Relaxed structures from a DFT study of Si substituting for Al at the coincidence interface of RhAl(110) with O-terminated α-quartz SiO2(0001)

They can include metastable forms and reference structures, such as a clean host or a free molecule. Learned potentials proposed many of the starting structures, and made any amorphous part.

A periodic cell (Al60O72Rh61Si31), relaxed in r2SCAN with the first 38 atoms held:
224
Lattice="0 8.4245 0 -14.8926 0 0 0.5693 0.2004 23.4122" pbc="T T T"
Al -10.177 3.389 0.026
Al -4.3 7.672 0.021
Rh -2.67 1.131 0.125
Al -13.15 7.569 0.123
Rh -14.691 1.071 0.217
Rh -8.863 1.084 0.192
Rh -11.723 1.167 0.22
Rh -5.828 1.233 0.186
Rh -11.788 5.259 0.218
Rh -14.634 5.407 0.199
Rh -8.808 5.444 0.193
Rh -5.75 5.397 0.224
Rh -2.781 5.425 0.198
Si -7.641 7.001 20.704
Si -2.621 7.114 20.727
Si -10.2 2.523 20.787
Si -0.187 2.791 20.788
Si -5.125 2.963 20.756
Si -12.622 6.789 20.821
O -1.437 8.027 21.31
O -3.936 3.695 21.536
O -11.61 2.44 21.59
O -14.025 6.661 21.62
O -8.972 6.839 21.62
O -6.437 7.47 21.654
O -1.427 2.673 21.831
O -6.325 2.757 21.832
O -9.073 2.814 21.922
O -14.063 3.468 21.922
O -3.625 6.866 21.979
O -11.574 7.216 22.04
Al -0.347 7.653 22.608
Al -12.498 3.417 22.828
Al -9.851 7.687 22.899
Al -3.614 3.521 23.243
Al -6.742 3.625 23.315
Al -0.682 3.595 23.274
Al -6.664 7.776 23.361
Al -1.288 1.238 2.144
Al -7.279 1.259 2.136
Al -4.255 1.267 2.083
Rh -2.771 3.339 2.112
Rh -14.693 3.363 2.131
Al -7.255 5.482 2.131
Al -1.297 5.469 2.118
Al -10.23 1.248 2.175
Al -13.206 1.259 2.171
Rh -11.71 3.345 2.186
Rh -8.72 3.374 2.16
Rh -5.759 3.37 2.158
Al -13.201 5.448 2.196
Al -10.233 5.476 2.169
Al -4.264 5.466 2.154
Rh -14.705 7.54 2.192
Rh -11.686 7.565 2.186
Rh -8.733 7.58 2.187
Rh -5.758 7.595 2.162
Rh -2.79 7.594 2.164
Rh -2.783 1.272 4.25
Al -13.205 3.359 4.222
Al -10.231 3.37 4.226
Al -7.236 3.374 4.227
Al -4.268 3.362 4.196
Al -1.284 3.361 4.186
Rh -2.78 5.46 4.245
Al -13.202 7.571 4.215
Al -7.258 7.583 4.22
Al -4.258 7.584 4.208
Al -1.302 7.568 4.226
Rh -14.692 1.252 4.257
Rh -11.711 1.26 4.288
Rh -8.736 1.283 4.28
Rh -5.758 1.266 4.255
Rh -14.699 5.466 4.275
Rh -11.71 5.476 4.286
Rh -8.729 5.474 4.281
Rh -5.76 5.486 4.269
Al -10.209 7.577 4.252
Rh -14.693 3.363 6.315
Rh -11.71 3.377 6.343
Rh -8.738 3.389 6.347
Rh -5.761 3.384 6.34
Rh -2.787 3.364 6.303
Rh -14.686 7.577 6.325
Rh -11.715 7.583 6.346
Rh -5.767 7.576 6.335
Rh -2.789 7.574 6.313
Al -13.199 1.257 6.38
Al -10.223 1.268 6.392
Al -7.244 1.265 6.373
Al -4.277 1.259 6.358
Al -1.293 1.252 6.355
Al -13.204 5.474 6.387
Al -10.221 5.477 6.396
Al -7.244 5.484 6.402
Al -4.269 5.473 6.371
Al -1.298 5.47 6.37
Rh -8.729 7.583 6.352
Rh -14.677 1.243 8.431
Rh -5.76 1.248 8.418
Rh -2.779 1.226 8.386
Rh -11.71 1.277 8.437
Rh -8.732 1.264 8.416
Al -1.295 3.341 8.381
Al -13.214 3.371 8.434
Al -7.26 3.381 8.419
Al -4.289 3.352 8.432
Rh -2.798 5.471 8.391
Rh 0.202 5.479 8.423
Al -10.238 7.595 8.449
Al -4.333 7.577 8.446
Al -1.245 7.584 8.432
Al -10.219 3.369 8.486
Rh -11.708 5.466 8.458
Rh -8.731 5.494 8.486
Rh -5.755 5.477 8.527
Al -13.216 7.574 8.475
Al -7.225 7.594 8.487
Rh 0.113 3.405 10.343
Rh -2.761 7.469 10.349
Rh -8.676 3.225 10.401
Rh -5.816 3.166 10.43
Rh -11.758 3.28 10.402
Rh -2.834 3.423 10.354
Rh -11.743 7.553 10.39
Rh -8.733 7.622 10.406
Rh 0.174 7.434 10.498
Al -7.27 5.589 10.647
Rh -5.76 7.714 10.568
Al -13.304 1.235 10.712
Al -4.052 1.213 10.717
Rh -1.359 1.25 10.682
Al -10.289 1.296 10.721
Al -10.174 5.478 10.733
Al -13.205 5.439 10.766
Al -1.342 5.387 10.831
Al -4.274 5.518 10.84
Si -7.234 1.254 10.955
O -9.895 0.335 12.182
O -12.612 4.49 12.181
O -7.109 4.64 12.158
O -13.413 1.491 12.437
O -10.327 5.648 12.48
O -7.563 1.388 12.614
O -4.081 1.412 12.561
Al -3.988 3.249 12.636
O -4.618 5.077 12.637
Al -1.779 7.46 12.561
O -1.449 5.64 12.703
O -5.477 7.6 12.828
O -0.206 7.986 13.024
Si -8.785 0.566 13.343
Si -11.448 4.822 13.287
Si -6.079 4.802 13.382
Si -4.508 0.177 13.543
Si -13.967 0.56 13.609
O -2.576 3.379 13.598
O -10.728 3.51 13.917
O -8.171 7.624 13.933
O -5.461 3.328 13.969
Si -1.636 4.601 13.958
O -2.995 7.819 13.993
O -12.745 8.119 14.239
O -0.233 4.011 14.491
O -12.174 5.569 14.525
O -9.476 1.33 14.585
O -6.796 5.497 14.642
O 0.239 1.4 14.808
O -4.935 0.943 14.912
O -2.307 5.517 15.12
Si -10.273 2.605 15.165
Si -7.716 6.744 15.192
Si -12.634 6.902 15.29
Si -5.354 2.43 15.38
Si -0.177 2.763 15.532
Si -2.773 7 15.479
O -11.594 2.211 16.011
O -6.804 2.428 16.026
O -9.063 6.326 15.991
O -14.076 6.719 16.008
O -1.626 2.571 16.214
O -9.258 3.327 16.209
O -4.204 6.972 16.157
O -4.232 3.083 16.331
O -6.776 7.524 16.251
O -11.542 7.216 16.431
O -1.625 7.696 16.36
O -13.999 3.13 16.669
Si -7.91 3.028 17.044
Si -10.089 6.973 17.073
Si -0.249 7.217 17.108
Si -5.443 7.344 17.138
Si -12.517 2.81 17.191
Si -2.851 2.932 17.187
O -7.389 4.421 17.649
O -9.589 8.417 17.584
O -11.933 4.192 17.776
O -5.158 0.322 17.878
O 0.292 8.489 17.943
O -2.547 4.308 17.977
O -0.533 5.987 18.108
O -5.551 6.149 18.205
O -2.994 1.74 18.258
O -8.1 1.988 18.258
O -12.588 1.727 18.384
O -10.194 6.017 18.38
Si -8.851 0.686 18.836
Si -6.454 4.974 18.843
Si -4.049 0.756 18.982
Si -11.109 4.845 18.996
Si -1.423 4.94 18.955
Si -13.608 0.684 19.057
O -5.538 3.786 19.419
O -0.46 3.773 19.542
O -3.299 7.841 19.456
O -7.821 8.07 19.495
O -10.196 3.739 19.715
O -12.708 7.947 19.717
O -9.897 1.148 19.989
O -7.354 5.555 20.039
O -12.143 5.43 20.11
O 0.432 1.426 20.214
O -4.717 1.478 20.243
O -2.103 5.678 20.202

A periodic cell (Al60O72Rh61Si31), relaxed in r2SCAN with the first 38 atoms held:
224
Lattice="0 8.4245 0 -14.8926 0 0 0.5693 0.2004 23.4122" pbc="T T T"
Al -10.177 3.389 0.026
Al -4.3 7.672 0.021
Rh -2.67 1.131 0.125
Al -13.15 7.569 0.123
Rh -14.691 1.071 0.217
Rh -8.863 1.084 0.192
Rh -11.723 1.167 0.22
Rh -5.828 1.233 0.186
Rh -11.788 5.259 0.218
Rh -14.634 5.407 0.199
Rh -8.808 5.444 0.193
Rh -5.75 5.397 0.224
Rh -2.781 5.425 0.198
Si -7.641 7.001 20.704
Si -2.621 7.114 20.727
Si -10.2 2.523 20.787
Si -0.187 2.791 20.788
Si -5.125 2.963 20.756
Si -12.622 6.789 20.821
O -1.437 8.027 21.31
O -3.936 3.695 21.536
O -11.61 2.44 21.59
O -14.025 6.661 21.62
O -8.972 6.839 21.62
O -6.437 7.47 21.654
O -1.427 2.673 21.831
O -6.325 2.757 21.832
O -9.073 2.814 21.922
O -14.063 3.468 21.922
O -3.625 6.866 21.979
O -11.574 7.216 22.04
Al -0.347 7.653 22.608
Al -12.498 3.417 22.828
Al -9.851 7.687 22.899
Al -3.614 3.521 23.243
Al -6.742 3.625 23.315
Al -0.682 3.595 23.274
Al -6.664 7.776 23.361
Al -1.287 1.241 2.144
Al -7.279 1.262 2.136
Al -4.256 1.271 2.083
Rh -2.77 3.341 2.114
Rh -14.693 3.365 2.132
Al -7.256 5.484 2.129
Al -1.296 5.471 2.117
Al -13.205 1.261 2.172
Al -10.229 1.25 2.176
Rh -11.709 3.347 2.187
Rh -8.72 3.376 2.161
Rh -5.759 3.372 2.16
Al -13.2 5.45 2.195
Al -10.233 5.479 2.169
Al -4.263 5.468 2.153
Rh -14.705 7.542 2.192
Rh -11.685 7.567 2.187
Rh -8.732 7.582 2.188
Rh -5.758 7.598 2.164
Rh -2.791 7.597 2.168
Al -13.203 3.361 4.221
Al -10.229 3.372 4.226
Al -7.234 3.376 4.231
Al -4.269 3.365 4.198
Al -1.286 3.364 4.189
Rh -2.779 5.46 4.248
Al -13.201 7.574 4.215
Al -7.26 7.588 4.221
Al -4.26 7.59 4.207
Al -1.299 7.572 4.225
Rh -14.693 1.255 4.259
Rh -11.71 1.263 4.29
Rh -8.734 1.286 4.282
Rh -5.76 1.275 4.26
Rh -2.782 1.28 4.255
Rh -14.698 5.469 4.276
Rh -11.709 5.479 4.287
Rh -8.728 5.477 4.28
Rh -5.762 5.486 4.269
Al -10.207 7.581 4.254
Al -4.28 1.248 6.343
Rh -14.697 3.367 6.313
Rh -11.71 3.379 6.343
Rh -8.732 3.387 6.343
Rh -2.813 3.37 6.334
Al -4.271 5.499 6.342
Rh -14.686 7.581 6.326
Rh -11.716 7.588 6.346
Rh -5.77 7.592 6.334
Rh -2.783 7.581 6.313
Al -13.197 1.261 6.38
Al -10.217 1.271 6.4
Al -7.243 1.273 6.388
Al -1.293 1.259 6.357
Rh -5.734 3.383 6.38
Al -13.202 5.478 6.389
Al -10.221 5.482 6.393
Al -7.246 5.488 6.393
Al -1.297 5.474 6.368
Rh -8.726 7.597 6.353
Rh -14.677 1.246 8.431
Rh -11.706 1.28 8.439
Rh -5.738 1.285 8.44
Rh -2.81 1.272 8.377
Al -1.264 3.345 8.383
Al -13.213 3.376 8.434
Al -7.292 3.38 8.438
Si -4.285 3.372 8.419
Rh -8.723 5.509 8.445
Rh -2.819 5.451 8.367
Rh 0.194 5.484 8.425
Al -10.243 7.592 8.446
Al -4.322 7.58 8.431
Al -1.249 7.597 8.427
Rh -8.723 1.266 8.456
Al -10.224 3.38 8.484
Rh -11.713 5.468 8.459
Rh -5.739 5.472 8.456
Al -13.215 7.576 8.478
Al -7.219 7.606 8.515
Rh -5.704 3.325 10.344
Rh -2.867 3.422 10.297
Rh -2.747 7.466 10.339
Rh -11.773 3.279 10.407
Rh -8.723 3.348 10.398
Rh 0.119 3.398 10.35
Rh -8.777 7.536 10.4
Rh -11.748 7.55 10.395
Rh 0.166 7.441 10.495
Rh -5.702 7.599 10.534
Al -13.299 1.226 10.718
Al -4.075 1.195 10.712
Al -10.255 1.312 10.694
Rh -1.365 1.254 10.679
Al -7.257 5.56 10.659
Al -13.21 5.447 10.768
Al -1.348 5.374 10.822
Al -10.189 5.469 10.768
Al -7.178 1.276 10.882
Al -4.252 5.54 10.907
O -9.821 0.316 12.119
O -12.639 4.486 12.184
O -7.077 4.641 12.184
O -13.412 1.486 12.441
O -4.087 1.415 12.548
O -10.373 5.668 12.508
O -7.553 1.452 12.611
Al -3.963 3.248 12.639
Al -1.776 7.449 12.555
O -4.578 5.08 12.691
O -1.446 5.627 12.697
O -5.461 7.601 12.792
O -0.207 7.98 13.021
Si -8.734 0.598 13.31
Si -11.483 4.817 13.302
Si -6.056 4.798 13.409
Si -4.507 0.175 13.53
Si -13.968 0.553 13.61
O -2.552 3.359 13.603
O -10.755 3.504 13.916
O -8.136 7.647 13.921
O -5.444 3.321 13.982
Si -1.626 4.593 13.959
O -2.995 7.814 13.984
O -12.748 8.107 14.238
O -9.511 1.309 14.543
O -0.222 4.011 14.498
O -12.216 5.547 14.543
O -6.775 5.509 14.658
O 0.239 1.395 14.809
O -4.932 0.929 14.905
Si -10.277 2.587 15.148
O -2.301 5.516 15.113
Si -7.708 6.762 15.182
Si -12.645 6.896 15.298
Si -5.348 2.415 15.383
Si -0.17 2.759 15.535
Si -2.777 6.995 15.474
O -11.588 2.198 16.016
O -6.795 2.413 16.033
O -9.062 6.339 15.972
O -14.089 6.731 16.016
O -4.211 6.961 16.147
O -1.617 2.569 16.221
O -9.249 3.309 16.182
O -4.224 3.062 16.337
O -6.781 7.536 16.259
O -11.546 7.206 16.431
O -1.639 7.697 16.363
O -13.991 3.123 16.671
Si -7.911 3.02 17.035
Si -10.087 6.971 17.064
Si -0.262 7.225 17.114
Si -5.444 7.343 17.135
Si -12.509 2.804 17.192
Si -2.845 2.925 17.192
O -7.395 4.414 17.645
O -9.595 8.415 17.584
O -11.927 4.186 17.776
O -5.146 0.32 17.874
O 0.28 8.497 17.948
O -2.547 4.306 17.978
O -0.54 5.994 18.115
O -5.555 6.146 18.201
O -2.982 1.738 18.27
O -8.108 1.987 18.255
O -12.587 1.724 18.388
O -10.186 6.01 18.368
Si -8.855 0.684 18.835
Si -6.459 4.971 18.839
Si -4.045 0.755 18.983
Si -11.103 4.845 18.993
Si -1.426 4.94 18.958
Si -13.611 0.685 19.059
O -5.541 3.786 19.42
O -0.46 3.774 19.543
O -3.299 7.838 19.456
O -7.823 8.072 19.497
O -10.193 3.74 19.718
O -12.713 7.946 19.716
O -9.899 1.148 19.991
O -7.356 5.556 20.036
O -12.137 5.434 20.107
O 0.433 1.426 20.219
O -4.717 1.478 20.241
O -2.105 5.675 20.207

A periodic cell (Al60O72Rh61Si31), relaxed in r2SCAN with the first 38 atoms held:
224
Lattice="0 8.4245 0 -14.8926 0 0 0.5693 0.2004 23.4122" pbc="T T T"
Al -10.177 3.389 0.026
Al -4.3 7.672 0.021
Rh -2.67 1.131 0.125
Al -13.15 7.569 0.123
Rh -14.691 1.071 0.217
Rh -8.863 1.084 0.192
Rh -11.723 1.167 0.22
Rh -5.828 1.233 0.186
Rh -11.788 5.259 0.218
Rh -14.634 5.407 0.199
Rh -8.808 5.444 0.193
Rh -5.75 5.397 0.224
Rh -2.781 5.425 0.198
Si -7.641 7.001 20.704
Si -2.621 7.114 20.727
Si -10.2 2.523 20.787
Si -0.187 2.791 20.788
Si -5.125 2.963 20.756
Si -12.622 6.789 20.821
O -1.437 8.027 21.31
O -3.936 3.695 21.536
O -11.61 2.44 21.59
O -14.025 6.661 21.62
O -8.972 6.839 21.62
O -6.437 7.47 21.654
O -1.427 2.673 21.831
O -6.325 2.757 21.832
O -9.073 2.814 21.922
O -14.063 3.468 21.922
O -3.625 6.866 21.979
O -11.574 7.216 22.04
Al -0.347 7.653 22.608
Al -12.498 3.417 22.828
Al -9.851 7.687 22.899
Al -3.614 3.521 23.243
Al -6.742 3.625 23.315
Al -0.682 3.595 23.274
Al -6.664 7.776 23.361
Al -1.286 1.238 2.145
Al -7.275 1.258 2.139
Al -4.254 1.267 2.084
Rh -2.768 3.338 2.112
Rh -14.69 3.362 2.129
Al -7.251 5.482 2.131
Al -1.295 5.469 2.116
Al -10.224 1.247 2.176
Al -13.202 1.258 2.171
Rh -11.705 3.344 2.187
Rh -8.715 3.373 2.16
Rh -5.755 3.369 2.158
Al -13.198 5.448 2.194
Al -10.229 5.476 2.168
Al -4.262 5.466 2.154
Rh -14.702 7.54 2.191
Rh -11.68 7.564 2.184
Rh -8.728 7.579 2.188
Rh -5.754 7.595 2.163
Rh -2.788 7.594 2.165
Al -13.198 3.356 4.217
Al -10.219 3.366 4.224
Al -7.228 3.371 4.229
Al -4.264 3.361 4.2
Al -1.281 3.36 4.182
Rh -2.775 5.46 4.243
Al -13.195 7.571 4.212
Al -7.251 7.584 4.225
Al -4.255 7.585 4.213
Al -1.298 7.569 4.223
Rh -14.686 1.251 4.255
Rh -11.703 1.256 4.289
Rh -8.728 1.28 4.284
Rh -5.751 1.265 4.258
Rh -2.778 1.272 4.252
Rh -14.694 5.466 4.272
Rh -11.702 5.475 4.284
Rh -8.722 5.473 4.279
Rh -5.754 5.486 4.268
Al -10.198 7.577 4.254
Rh -14.686 3.361 6.307
Rh -11.698 3.364 6.338
Rh -8.728 3.378 6.346
Rh -5.752 3.377 6.343
Rh -2.774 3.364 6.305
Rh -14.679 7.581 6.32
Rh -11.706 7.583 6.348
Rh -5.759 7.584 6.338
Rh -2.778 7.574 6.315
Al -13.189 1.254 6.376
Al -10.209 1.262 6.405
Al -7.233 1.263 6.392
Al -4.271 1.26 6.369
Al -1.286 1.252 6.352
Al -13.194 5.472 6.371
Al -10.21 5.474 6.39
Al -7.236 5.482 6.396
Al -4.259 5.473 6.37
Al -1.295 5.471 6.365
Rh -8.719 7.589 6.357
Rh -14.665 1.247 8.432
Rh -2.758 1.225 8.392
Al -1.272 3.344 8.391
Al -13.2 3.36 8.395
Al -7.25 3.37 8.442
Al -4.262 3.362 8.432
Rh -14.682 5.485 8.393
Rh -11.718 5.457 8.431
Rh -8.72 5.495 8.446
Rh -2.78 5.47 8.397
Al -4.309 7.573 8.442
Al -1.221 7.584 8.444
Rh -11.7 1.257 8.475
Rh -8.724 1.256 8.46
Rh -5.747 1.254 8.457
Al -10.21 3.376 8.474
Rh -5.749 5.489 8.476
Al -13.212 7.58 8.455
Al -10.24 7.574 8.453
Al -7.216 7.598 8.525
Rh 0.199 3.492 10.34
Rh -11.769 3.344 10.386
Rh -8.718 3.332 10.396
Rh -5.735 3.291 10.411
Rh -2.779 3.401 10.364
Rh -11.789 7.422 10.401
Rh -8.79 7.517 10.406
Rh -2.721 7.48 10.355
Rh 0.232 7.322 10.529
Rh -5.69 7.594 10.553
Al -13.303 1.228 10.674
Al -4.075 1.215 10.696
Rh -1.299 1.245 10.681
Al -10.267 1.306 10.68
Al -7.252 5.558 10.655
Si -13.163 5.405 10.792
Al -10.161 5.438 10.797
Al -7.185 1.248 10.89
Al -1.367 5.376 10.859
Al -4.246 5.499 10.861
O -9.867 0.305 12.111
O -7.08 4.641 12.182
O -12.741 4.617 12.261
O -13.354 1.472 12.404
O -4.076 1.418 12.545
O -10.376 5.635 12.537
O -7.597 1.449 12.608
Al -3.979 3.255 12.647
Al -1.771 7.46 12.569
O -4.582 5.087 12.677
O -1.436 5.645 12.726
O -5.464 7.609 12.803
O -0.19 8.008 12.983
Si -8.776 0.589 13.301
Si -11.505 4.843 13.347
Si -6.056 4.813 13.404
Si -4.502 0.183 13.529
Si -13.941 0.566 13.583
O -2.557 3.372 13.6
O -10.844 3.477 13.916
O -8.167 7.644 13.914
O -5.445 3.335 13.985
Si -1.634 4.603 13.976
O -2.989 7.823 13.993
O -12.742 8.109 14.233
O -9.552 1.302 14.533
O -0.23 4.026 14.517
O -12.182 5.565 14.617
O -6.785 5.52 14.651
O 0.26 1.419 14.77
O -4.93 0.94 14.902
Si -10.308 2.579 15.146
O -2.316 5.518 15.131
Si -7.726 6.767 15.177
Si -12.647 6.927 15.326
Si -5.351 2.424 15.383
Si -0.172 2.758 15.532
Si -2.788 7.001 15.482
O -11.596 2.183 16.042
O -6.8 2.419 16.029
O -9.082 6.345 15.968
O -14.1 6.757 16.017
O -4.228 6.97 16.142
O -1.621 2.546 16.209
O -9.258 3.31 16.154
O -4.226 3.067 16.338
O -6.797 7.543 16.253
O -1.653 7.702 16.376
O -11.56 7.254 16.465
O -14.002 3.11 16.68
Si -7.924 3.026 17.022
Si -10.094 6.982 17.071
Si -0.273 7.235 17.124
Si -5.461 7.346 17.131
Si -12.519 2.804 17.207
Si -2.842 2.917 17.186
O -7.409 4.417 17.639
O -9.582 8.417 17.587
O -11.936 4.191 17.778
O -5.157 0.319 17.876
O -2.533 4.297 17.969
O 0.272 8.507 17.954
O -0.538 5.997 18.118
O -8.118 1.997 18.247
O -5.568 6.144 18.191
O -2.986 1.731 18.264
O -12.594 1.734 18.411
O -10.192 6.012 18.368
Si -8.849 0.69 18.838
Si -6.468 4.968 18.834
Si -4.05 0.752 18.981
Si -11.107 4.845 18.994
Si -1.422 4.939 18.957
Si -13.616 0.685 19.068
O -5.549 3.787 19.419
O -0.455 3.774 19.541
O -3.303 7.836 19.456
O -7.816 8.08 19.501
O -10.196 3.738 19.715
O -12.716 7.942 19.713
O -9.897 1.148 19.991
O -7.363 5.557 20.03
O -12.138 5.432 20.11
O 0.427 1.42 20.23
O -4.717 1.479 20.24
O -2.108 5.674 20.202

A periodic cell (Al60O72Rh61Si31), relaxed in r2SCAN with the first 38 atoms held:
224
Lattice="0 8.4245 0 -14.8926 0 0 0.5693 0.2004 23.4122" pbc="T T T"
Al -10.177 3.389 0.026
Al -4.3 7.672 0.021
Rh -2.67 1.131 0.125
Al -13.15 7.569 0.123
Rh -14.691 1.071 0.217
Rh -8.863 1.084 0.192
Rh -11.723 1.167 0.22
Rh -5.828 1.233 0.186
Rh -11.788 5.259 0.218
Rh -14.634 5.407 0.199
Rh -8.808 5.444 0.193
Rh -5.75 5.397 0.224
Rh -2.781 5.425 0.198
Si -7.641 7.001 20.704
Si -2.621 7.114 20.727
Si -10.2 2.523 20.787
Si -0.187 2.791 20.788
Si -5.125 2.963 20.756
Si -12.622 6.789 20.821
O -1.437 8.027 21.31
O -3.936 3.695 21.536
O -11.61 2.44 21.59
O -14.025 6.661 21.62
O -8.972 6.839 21.62
O -6.437 7.47 21.654
O -1.427 2.673 21.831
O -6.325 2.757 21.832
O -9.073 2.814 21.922
O -14.063 3.468 21.922
O -3.625 6.866 21.979
O -11.574 7.216 22.04
Al -0.347 7.653 22.608
Al -12.498 3.417 22.828
Al -9.851 7.687 22.899
Al -3.614 3.521 23.243
Al -6.742 3.625 23.315
Al -0.682 3.595 23.274
Al -6.664 7.776 23.361
Al -1.289 1.24 2.142
Al -7.283 1.26 2.135
Al -4.259 1.269 2.082
Rh -2.772 3.339 2.105
Rh -14.693 3.365 2.129
Al -7.258 5.485 2.129
Al -1.298 5.471 2.115
Al -10.23 1.249 2.175
Al -13.205 1.26 2.17
Rh -11.71 3.347 2.184
Rh -8.724 3.376 2.16
Rh -5.763 3.372 2.153
Al -13.2 5.45 2.195
Al -10.235 5.478 2.17
Al -4.266 5.469 2.151
Rh -14.706 7.54 2.187
Rh -11.686 7.566 2.186
Rh -8.735 7.581 2.187
Rh -5.762 7.598 2.158
Rh -2.793 7.597 2.16
Rh -5.766 1.273 4.245
Rh -2.786 1.278 4.241
Al -13.203 3.361 4.217
Al -10.233 3.371 4.229
Al -7.246 3.377 4.22
Al -4.273 3.368 4.188
Al -1.289 3.364 4.179
Rh -2.783 5.465 4.233
Al -13.204 7.573 4.212
Al -7.262 7.588 4.221
Al -4.267 7.591 4.201
Al -1.302 7.573 4.216
Rh -14.693 1.253 4.25
Rh -11.712 1.262 4.289
Rh -8.741 1.285 4.281
Rh -14.7 5.469 4.272
Rh -11.712 5.478 4.286
Rh -8.734 5.478 4.281
Rh -5.767 5.493 4.258
Al -10.21 7.58 4.254
Al -4.286 1.267 6.344
Al -1.296 1.256 6.345
Rh -14.694 3.362 6.301
Rh -11.716 3.378 6.345
Rh -8.743 3.386 6.348
Rh -5.777 3.388 6.316
Rh -2.792 3.373 6.284
Rh -14.692 7.58 6.32
Rh -11.72 7.586 6.342
Rh -5.774 7.597 6.324
Rh -2.79 7.586 6.289
Al -13.202 1.259 6.377
Al -10.224 1.272 6.407
Al -7.253 1.271 6.382
Al -13.208 5.475 6.386
Al -10.223 5.479 6.398
Al -7.249 5.493 6.4
Al -4.279 5.486 6.35
Al -1.305 5.478 6.362
Rh -8.733 7.596 6.355
Rh -14.684 1.238 8.417
Rh -11.718 1.279 8.444
Rh -5.764 1.268 8.426
Rh -2.803 1.253 8.351
Al -1.273 3.342 8.358
Al -13.228 3.367 8.434
Al -7.268 3.381 8.446
Al -4.337 3.379 8.378
Rh -2.808 5.475 8.354
Rh 0.195 5.473 8.417
Al -10.25 7.588 8.447
Al -4.308 7.581 8.419
Al -1.28 7.583 8.42
Rh -8.733 1.266 8.464
Al -10.23 3.377 8.492
Rh -11.72 5.464 8.456
Rh -8.73 5.501 8.455
Rh -5.765 5.516 8.465
Al -13.218 7.575 8.457
Al -7.227 7.607 8.524
Rh -2.81 3.491 10.27
Rh -11.8 3.273 10.41
Rh -8.74 3.345 10.411
Rh -5.801 3.302 10.38
Rh 0.109 3.384 10.351
Rh -2.763 7.439 10.361
Rh -11.77 7.531 10.388
Rh -8.796 7.526 10.407
Rh 0.164 7.465 10.46
Rh -5.669 7.613 10.536
Al -4.177 1.279 10.606
Al -10.279 1.312 10.678
Al -7.243 5.586 10.684
Al -13.357 1.238 10.758
Rh -1.374 1.207 10.774
Al -13.223 5.432 10.762
Al -1.329 5.404 10.845
Al -10.198 5.452 10.769
Al -7.193 1.242 10.894
Al -4.227 5.475 11.103
O -9.893 0.29 12.093
O -6.925 4.554 12.097
O -12.645 4.485 12.186
Si -2.509 2.468 12.267
O -13.27 1.367 12.483
O -3.879 1.492 12.544
O -10.379 5.666 12.502
O -7.679 1.5 12.569
Al -1.634 7.548 12.576
O -1.41 5.66 12.709
O -5.461 7.889 12.689
O -4.574 5.334 12.825
Si -8.81 0.601 13.292
Si -11.493 4.834 13.311
O -0.09 7.88 13.257
Si -5.96 4.751 13.412
Si -4.424 0.271 13.528
O -2.381 3.313 13.629
Si -13.883 0.548 13.709
O -10.772 3.533 13.948
O -8.167 7.677 13.894
Si -1.561 4.668 13.992
O -2.957 7.844 13.972
O -5.58 3.335 14.082
O -12.662 8.201 14.444
O -9.593 1.293 14.522
O -6.82 5.549 14.545
O -12.231 5.597 14.523
O -0.171 4.128 14.59
O 0.278 1.515 14.782
O -4.839 0.978 14.911
O -2.354 5.507 15.108
Si -7.707 6.768 15.134
Si -10.278 2.596 15.159
Si -5.338 2.453 15.393
Si -12.624 6.895 15.379
Si -2.784 7.01 15.459
Si -0.133 2.831 15.581
O -9.052 6.351 15.959
O -11.573 2.223 16.056
O -14.078 6.701 16.065
O -4.209 6.986 16.138
O -6.73 2.294 16.166
O -1.588 2.609 16.239
O -9.192 3.278 16.155
O -6.775 7.54 16.219
O -4.2 3.098 16.349
O -1.627 7.683 16.35
O -11.541 7.106 16.544
O -13.969 3.159 16.737
Si -7.878 2.989 17.052
Si -10.041 6.952 17.093
Si -0.261 7.233 17.131
Si -5.454 7.353 17.114
Si -12.481 2.83 17.234
Si -2.836 2.94 17.202
O -7.38 4.405 17.635
O -9.582 8.416 17.59
O -11.881 4.213 17.792
O -5.149 0.316 17.878
O 0.291 8.524 17.935
O -2.538 4.316 18.001
O -0.549 6.031 18.162
O -5.562 6.154 18.182
O -2.971 1.735 18.266
O -8.152 2.02 18.312
O -12.57 1.747 18.429
O -10.094 6.004 18.414
Si -6.454 4.975 18.827
Si -8.866 0.69 18.854
Si -4.042 0.755 18.975
Si -11.057 4.864 19.011
Si -1.423 4.95 18.979
Si -13.607 0.695 19.062
O -5.536 3.797 19.427
O -3.294 7.838 19.456
O -7.825 8.084 19.512
O -0.447 3.784 19.551
O -10.173 3.742 19.735
O -12.723 7.944 19.717
O -9.921 1.131 20.012
O -7.35 5.562 20.029
O -12.11 5.443 20.113
O 0.427 1.422 20.225
O -4.709 1.481 20.239
O -2.105 5.666 20.238
